Relaxed structures from a DFT study of gaseous CH3CF2; name: 1,1-difluoroethyl radical

They can include metastable forms and fragments. An ion may have rearranged or come apart. Learned potentials proposed many of the starting structures.

The neutral form of the molecule with SMILES F[C](F)C (2 C, 2 F and 3 H atoms, doublet), relaxed in ωB97X-D3(BJ):
7
pbc="F F F"
F 1.359 -1.179 0.322
C 0.814 0.042 0.274
F 1.544 0.822 -0.53
C -0.656 0.074 0.03
H -1.164 -0.53 0.782
H -1.015 1.101 0.087
H -0.882 -0.329 -0.965

The cation of the molecule with SMILES F[C](F)C (2 C, 2 F and 3 H atoms, charge +1, singlet), relaxed in ωB97X-D3(BJ):
7
pbc="F F F"
F 1.622 -0.752 0.24
C 0.774 0.111 -0.078
F 1.259 1.137 -0.605
C -0.652 -0.076 0.112
H -0.841 -0.773 0.93
H -1.149 0.889 0.228
H -1.014 -0.535 -0.826

The anion of the molecule with SMILES F[C](F)C (2 C, 2 F and 3 H atoms, charge -1, singlet), relaxed in ωB97X-D3(BJ):
7
pbc="F F F"
F 1.403 -1.123 0.006
C 0.902 0.212 0.315
F 1.25 0.91 -0.919
C -0.607 0.03 0.168
H -0.975 -0.6 0.984
H -1.096 1.007 0.243
H -0.878 -0.435 -0.797

The neutral form of the molecule with SMILES C[C]F (2 C, 1 F and 3 H atoms, singlet), relaxed in ωB97X-D3(BJ):
6
pbc="F F F"
C -0.423 0.028 -0.022
C 0.895 -0.544 -0.408
F 1.797 -0.038 0.416
H -1.199 -0.728 -0.156
H -0.459 0.494 0.967
H -0.611 0.788 -0.796

The cation of the molecule with SMILES C[C]F (2 C, 1 F and 3 H atoms, charge +1, doublet), relaxed in ωB97X-D3(BJ):
6
pbc="F F F"
C -0.454 0.049 -0.016
C 0.889 -0.382 -0.291
F 1.919 -0.156 0.334
H -1.14 -0.788 -0.201
H -0.541 0.489 0.983
H -0.674 0.789 -0.81

The anion of the molecule with SMILES C[C]F (2 C, 1 F and 3 H atoms, charge -1, doublet), relaxed in ωB97X-D3(BJ):
6
pbc="F F F"
C -0.425 0.003 -0.01
C 0.838 -0.815 -0.215
F 1.889 0.164 0.1
H -1.297 -0.619 -0.248
H -0.541 0.365 1.032
H -0.463 0.902 -0.659
